Relaxed structures: amorphous Al47Mg29Ta24 oxide

A learned potential made each cell by melting and quenching, and set its density. DFT then relaxed only the atoms.

A cell of the glass (Al15Mg9O49Ta7), relaxed in r2SCAN:
80
Lattice="9.8971 0 0 0 9.8971 0 0 0 9.8971" pbc="T T T"
O 9.757 2.451 0.115
Mg 0.742 6.085 0.169
O 1.67 4.259 0.375
O 7.179 2.922 0.494
Al 5.45 2.958 0.539
O 9.136 4.923 0.753
O 7.03 7.538 0.828
O 5.173 4.641 1.049
Al 9.19 1 1.242
O 4.939 1.433 1.258
O 7.476 0.363 1.371
O 4.422 6.961 1.436
O 1.415 7.363 1.513
Al 0.406 3.618 1.587
O 0.464 9.88 2.273
O 9.198 2.43 2.428
Al 2.932 7.22 2.364
O 1.94 2.7 2.638
Al 7.029 7.559 2.627
Al 0.321 8.185 2.645
Al 5.922 0.808 2.659
Al 4.853 5.315 2.681
Mg 2.317 0.723 2.932
O 0.672 4.82 2.939
O 8.743 7.184 2.952
O 3.161 5.704 3.213
O 6.283 9.015 3.234
O 6.193 6.206 3.441
O 4.469 3.779 3.55
O 3.106 8.432 3.596
O 6.661 2.171 3.72
O 4.347 0.868 3.792
Al 8.357 2.582 3.9
Ta 2.438 3.975 3.896
Ta 9.629 5.806 4.33
O 0.846 7.537 4.267
Mg 4.878 8.765 4.51
O 8.462 4.24 4.63
Al 5.462 3.008 4.816
O 1.826 0.441 4.862
O 9.102 1.686 5.211
Al 2.099 8.46 5.234
O 2.883 2.796 5.279
O 1.193 4.957 5.306
Al 3.575 1.131 5.38
Mg 6.596 6.032 5.493
Al 0.462 0.738 5.93
O 5.671 4.378 5.92
O 8.69 6.55 5.898
O 5.513 7.594 6.07
O 3.688 9.372 6.062
O 5.165 1.79 6.155
O 2.67 7.097 6.397
Mg 9.141 3.174 6.499
O 0.524 8.968 6.566
Mg 1.559 5.589 7.162
Al 9.367 7.637 7.191
O 0.805 1.648 7.388
Ta 4.133 7.9 7.384
Mg 4.462 4.282 7.46
O 7.617 2.855 7.644
Al 6.117 1.98 7.655
O 2.582 4.011 7.7
O 9.844 4.158 8.024
O 7.998 8.307 7.989
O 0.55 6.835 8.292
O 4.28 6.072 8.376
O 3.157 9.062 8.574
Mg 1.219 9.787 8.622
O 6.233 0.544 8.65
O 4.949 2.81 8.729
Ta 1.51 2.964 8.817
O 5.535 8.091 8.903
O 6.924 5.341 8.973
Ta 8.239 3.946 9.292
Mg 4.166 0.687 9.442
Ta 7.391 9.175 9.51
O 2.35 1.453 9.55
O 9.281 9.747 9.649
Ta 5.544 6.393 9.815

A cell of the glass (Al14Mg9O50Ta8), relaxed in r2SCAN:
81
Lattice="9.9687 0 0 0 9.9687 0 0 0 9.9687" pbc="T T T"
O 8.835 6.638 0.051
Mg 6.128 2.421 0.272
Mg 0.441 7.773 0.425
O 2.582 0.229 0.813
O 0.439 2 0.801
Ta 8.135 5.037 0.804
Mg 3.513 8.391 0.806
O 4.586 3.528 1.097
O 6.373 5.789 1.186
O 7.737 3.182 1.446
Al 6.84 0.202 1.548
O 0.048 4.268 1.657
O 7.172 8.454 1.683
Al 4.832 5.148 1.812
O 5.469 1.211 1.903
O 3.769 6.544 1.995
O 1.078 7.119 2.197
Ta 9.316 2.175 2.386
Al 2.344 0.502 2.52
O 8.51 5.996 2.589
O 7.901 0.925 2.813
Al 4.695 2.519 2.842
Al 0.265 5.657 2.764
O 3.092 8.911 2.932
O 0.617 0.675 3.021
O 3.036 1.988 3.226
O 4.902 4.247 3.394
Ta 7.386 7.561 3.478
Ta 2.596 7.184 3.594
O 9.661 2.936 4.06
O 1.31 5.502 4.146
O 6.351 9.035 4.134
Al 6.89 0.692 4.344
O 6.501 6.244 4.369
O 5.739 2.003 4.613
Mg 1.721 2.574 4.566
O 8.807 7.951 4.57
Al 5.127 5.291 4.775
O 3.791 6.379 4.767
Mg 0.157 9.468 4.808
O 1.798 8.215 5.115
O 8.358 0.693 5.318
O 1.037 1.071 5.722
Mg 0.763 5.312 6.035
Ta 9.23 2.105 6.205
O 5.338 4.407 6.299
O 3.425 2.231 6.354
O 0.853 3.339 6.463
Ta 5.249 2.355 6.595
O 7.764 3.212 6.705
O 8.992 5.739 6.747
Mg 8.376 7.549 6.688
O 5.874 0.553 6.921
O 0.042 8.605 6.926
O 3.832 8.615 6.916
O 6.075 7.025 7.069
Ta 1.847 8.329 7.123
Al 1.897 1.756 7.194
O 1.894 6.367 7.225
Ta 5.501 8.749 7.672
Al 8.328 4.552 7.771
Al 5.582 5.451 7.751
O 9.3 1.321 7.883
O 1.993 0.144 8.024
O 7.577 8.692 8.23
O 5.197 2.698 8.448
O 4.163 5.436 8.701
O 6.96 5.041 8.774
Al 2.55 6.062 8.835
Al 8.53 0.078 8.899
O 1.896 2.429 8.883
O 9.205 4.056 9.209
O 2.176 7.705 9.322
Mg 3.575 3.57 9.382
O 5.147 8.461 9.484
Al 1.347 0.725 9.658
O 1.975 4.798 9.838
O 9.922 9.547 9.829
Al 0.763 3.57 9.936
Mg 6.981 7.52 9.936
O 7.312 0.81 9.951

A cell of the glass (Al15Mg9O49Ta7), relaxed in r2SCAN:
80
Lattice="9.8971 0 0 0 9.8971 0 0 0 9.8971" pbc="T T T"
O 3.084 3.056 0.303
O 3.524 8.099 0.267
O 4.657 5.372 0.526
O 2.031 5.662 0.597
O 5.759 2.47 0.676
O 6.036 9.398 0.86
Al 2.126 9.332 1.148
O 7.925 6.572 1.315
Mg 8.633 8.628 1.42
O 0.386 0.066 1.522
Al 9.777 1.76 1.491
O 8.013 1.855 1.462
Ta 3.464 6.55 1.585
O 3.266 0.6 1.815
Mg 2.307 3.887 1.905
Al 6.57 2.571 2.284
O 2.136 7.942 2.286
O 0.635 2.987 2.502
O 5.353 6.886 2.538
Al 6.93 5.987 2.673
Mg 5.756 8.884 2.793
O 6.436 4.245 2.881
O 2.998 5.429 3.035
O 5.812 1.235 3.197
O 3.68 2.958 3.196
O 7.736 8.759 3.173
Ta 3.882 1.127 3.465
Mg 4.622 4.554 3.816
O 4.192 9.052 4.032
Al 0.279 3.281 4.183
O 7.87 6.288 4.191
Mg 2.135 8.435 4.162
O 2.034 0.673 4.252
O 8.752 2.381 4.601
O 0.158 4.882 4.879
Ta 8.201 8.202 4.89
O 0.187 8.59 4.937
O 1.657 2.984 5.294
O 2 6.782 5.515
O 3.907 4.644 5.609
O 4.115 1.167 5.731
Al 8.495 5.382 5.731
O 6.413 8.009 5.703
Ta 2.129 4.914 5.826
O 7.928 0.024 5.916
Mg 4.712 9.037 5.911
Ta 2.005 1.142 6.091
Ta 8.21 1.788 6.286
O 6.407 2.509 6.385
O 9.018 6.948 6.422
O 6.696 5.414 6.452
Al 0.796 7.714 6.462
O 2.177 9.169 6.545
O 0.241 1.229 6.918
O 8.62 3.852 6.938
Al 6.121 6.972 7.086
Al 4.762 2.022 7.201
Al 6.612 3.999 7.476
O 1.819 4.814 7.639
O 4.615 7.851 7.565
O 2.91 1.971 7.655
O 4.993 3.562 8.107
O 1.168 7.434 8.215
O 5.534 0.774 8.309
Mg 2.84 8.496 8.329
O 8.094 1.889 8.393
O 6.87 7.007 8.68
Mg 9.804 0.48 8.787
Al 8.949 3.535 8.755
Al 1.22 5.837 8.962
O 7.293 4.278 9.142
O 9.508 5.212 9.231
O 1.909 0.183 9.342
Al 2.175 1.959 9.266
Mg 5.382 8.001 9.486
O 0.384 2.394 9.644
Al 7.87 5.903 9.592
O 8.274 9.541 9.591
Ta 6.775 0.898 9.739
Al 4.678 3.725 9.834

A cell of the glass (Al14Mg9O50Ta8), relaxed in r2SCAN:
81
Lattice="9.9687 0 0 0 9.9687 0 0 0 9.9687" pbc="T T T"
Mg 7.908 9.446 0.112
Al 8.283 5.514 0.178
Mg 1.933 7.221 0.152
Al 6.917 2.562 0.528
O 0.655 2.991 0.715
O 6.277 8.36 0.748
O 8.012 3.916 0.862
Ta 2.215 4.146 1.054
O 3.472 8.287 1.055
O 1.51 0.548 1.296
O 8.494 6.547 1.58
Al 0.323 9.188 1.688
O 3.703 5.323 1.757
O 6.136 1.432 1.854
O 1.064 7.556 1.936
O 8.467 9.522 2.047
O 3.117 2.663 2.182
O 0.999 4.975 2.204
Mg 9.453 3.411 2.382
Mg 7.119 7.63 2.391
Al 9.895 6.341 2.695
Al 1.982 1.312 2.915
Al 4.722 2.063 2.924
O 5.505 3.697 2.99
Mg 2.866 8.426 3.017
Ta 7.294 0.541 3.263
Ta 4.567 5.243 3.415
O 1.067 9.547 3.422
O 8.181 2.205 3.509
O 3.556 0.649 3.561
O 0.705 2.289 3.628
O 8.972 4.92 3.669
O 6.398 6.271 3.777
O 6.315 8.911 3.772
O 4.141 7.163 3.884
O 9.442 7.359 4.187
O 5.808 1.51 4.506
O 8.612 0.025 4.661
O 3.521 4.463 4.722
Al 9.447 1.704 4.805
Al 5.556 7.745 4.903
Ta 7.887 5.555 5.007
Ta 0.324 8.854 5.107
Mg 4.281 0.447 5.464
O 6.742 4.236 5.572
O 2.018 8.344 5.603
Al 6.726 2.504 5.696
O 0.736 0.81 5.79
O 6.961 7.121 6.072
O 4.556 8.55 6.142
O 8.374 2.117 6.195
Al 2.968 4.473 6.382
O 9.049 5.767 6.509
O 3.305 1.503 6.84
O 1.487 3.577 6.85
O 2.485 6.068 6.837
Al 1.58 1.829 6.929
Al 3.128 7.706 6.957
O 9.681 8.423 7.049
O 5.959 1.755 7.128
O 4.288 4.004 7.461
Mg 7.694 0.946 7.706
Ta 8.094 7.153 7.71
Mg 0.836 5.318 7.764
O 7.449 8.85 8.214
Ta 4.471 2.217 8.337
O 0.897 0.984 8.37
O 2.236 8.376 8.41
Al 0.682 9.17 8.368
O 4.511 7.137 8.531
Mg 5.194 5.231 8.714
O 7.025 5.991 8.904
O 9.459 6.235 8.955
O 4.644 0.4 9.129
O 2.865 2.557 9.458
O 7.736 1.337 9.582
O 5.562 3.285 9.575
O 2.09 5.312 9.557
Ta 4.726 8.577 9.724
Al 1.417 1.639 9.915
O 9.859 8.94 9.898

A cell of the glass (Al15Mg9O49Ta7), relaxed in r2SCAN:
80
Lattice="9.8971 0 0 0 9.8971 0 0 0 9.8971" pbc="T T T"
O 5.224 2.94 0.167
O 1.247 5.279 0.194
O 4.746 7.752 0.443
O 2.624 1.958 0.6
Ta 1.048 7.097 0.937
O 5.801 0.497 1.005
Al 7.435 1.127 1.124
Mg 6.544 4.13 1.099
Al 4.342 1.616 1.206
Mg 1.426 3.505 1.16
Mg 3.917 6.156 1.246
O 0.385 9.041 1.194
O 7.356 7.875 1.315
Al 5.769 8.67 1.452
O 7.704 2.768 1.766
Mg 1.569 0.653 1.889
O 2.5 7.329 1.955
O 3.484 0.211 2.172
O 2.846 4.553 2.203
O 5.427 5.275 2.255
O 9.684 6.665 2.363
O 0.469 2.265 2.495
Mg 8.813 8.617 2.522
O 8.119 0.504 2.623
O 4.728 2.465 2.779
O 5.338 8.44 3.125
Ta 4.219 4.131 3.334
Ta 8.719 2.263 3.435
Ta 3.737 9.326 3.892
Al 9.572 6.605 4.131
Mg 6.005 6.87 4.181
O 1.846 0.056 4.267
O 9.445 3.804 4.519
O 7.922 6.071 4.545
O 9.522 8.361 4.543
O 7.067 2.99 4.644
O 3.418 7.643 4.638
O 5.126 5.227 4.817
O 9.105 1.099 4.912
O 3.086 3.742 4.964
O 1.044 6.054 5.015
Al 7.921 4.42 5.245
O 4.641 0.365 5.264
Mg 1.19 4.14 5.558
Ta 0.45 9.807 5.642
Al 2.265 7.032 5.767
O 6.315 7.942 5.778
Mg 5.841 2.066 5.95
Al 4.116 4.639 6.1
Al 5.414 9.181 6.54
O 1.712 8.496 6.611
O 1.191 1.568 6.699
Mg 7.582 6.912 6.712
O 3.027 5.821 6.834
O 8.053 4.994 6.917
O 5.12 3.588 7.075
O 6.396 0.604 7.154
O 9.15 9.547 7.34
O 0.68 4.797 7.52
O 4.296 8.274 7.614
O 8.19 2.592 7.712
Al 7.945 0.869 7.836
O 3.452 0.723 8.106
Al 2.648 8.875 8.15
Ta 1.98 1.801 8.434
O 2.797 3.603 8.351
Ta 9.057 4.084 8.431
Al 2.176 5.461 8.472
O 6.697 7.063 8.484
Al 4.533 3.76 8.721
Al 4.971 7.118 8.757
O 2.187 7.307 9.027
O 1.314 9.879 8.953
O 4.274 5.49 9.159
O 0.342 2.81 9.333
O 9.345 7.48 9.321
Al 9.611 9.243 9.266
O 8.25 0.5 9.573
O 7.991 5.032 9.812
Al 7.795 6.857 9.831

A cell of the glass (Al14Mg9O50Ta8), relaxed in r2SCAN:
81
Lattice="9.9687 0 0 0 9.9687 0 0 0 9.9687" pbc="T T T"
Al 6.795 2.91 0.135
Al 1.825 4.96 0.13
O 7.409 4.614 0.177
O 2.857 0.317 0.346
Al 9.52 8.36 0.477
O 8.523 6.878 0.598
O 0.024 2.03 0.839
Mg 2.017 2.032 0.939
O 6.028 0.023 1.063
Mg 5.569 8.006 1.544
O 7.362 2.108 1.6
Al 7.988 5.528 1.607
Mg 2.212 8.664 1.707
O 1.952 5.045 1.871
Al 8.94 2.586 2.113
O 0.194 8.317 2.131
O 9.227 4.371 2.297
O 6.605 6.358 2.378
O 3.814 7.42 2.426
O 5.002 3.79 2.507
Mg 3.788 5.397 2.55
Al 6.728 0.631 2.689
O 1.91 2.567 2.847
Al 0.994 4.107 3
O 5.547 9.342 3.321
O 2.603 9.719 3.459
O 8.179 9.744 3.466
Al 9.214 8.269 3.613
O 9.346 2.102 3.692
O 6.435 1.826 3.999
Al 2.49 1.433 4.061
Ta 5.342 3.318 4.229
Al 6.784 6.268 4.15
Ta 4.244 8.342 4.162
O 8.486 6.775 4.299
O 3.803 4.883 4.526
O 0.957 4.669 4.637
O 6.753 4.598 4.702
O 3.929 2.075 4.846
O 2.405 7.351 4.791
O 5.48 7.148 4.898
O 0.18 8.993 4.921
Ta 9.189 0.802 5.077
O 1.333 1.086 5.451
Mg 9.198 5.248 5.537
Al 1.894 9.098 5.497
Ta 2.457 5.591 5.651
O 3.747 9.378 5.688
O 9.083 2.514 6.25
O 8.002 0.127 6.313
Mg 4.864 0.882 6.422
O 0.752 6.018 6.649
Mg 1.088 2.498 6.866
O 5.757 2.734 6.875
O 2.7 3.782 6.906
Al 7.577 2.968 7.135
O 3.144 6.561 7.149
O 8.088 4.722 7.269
O 1.747 8.804 7.304
Mg 7.64 8.966 7.92
O 3.509 1.083 8.034
O 5.857 9.913 7.998
O 9.254 7.472 8.084
Ta 4.065 3.25 8.225
Ta 1.397 7.016 8.203
O 6.71 7.035 8.335
O 0.733 1.267 8.381
Mg 4.619 6.715 8.525
O 4.896 4.784 8.583
Al 1.974 0.046 8.656
Ta 8.197 6.007 8.694
O 7.889 2.315 8.79
O 0.369 5.45 9.205
Al 9.251 1.303 9.377
Ta 4.843 0.174 9.531
O 2.693 6.349 9.502
O 2.632 3.437 9.633
O 8.628 9.65 9.641
O 5.207 2.278 9.665
O 1.174 8.484 9.676
O 4.616 8.266 9.75
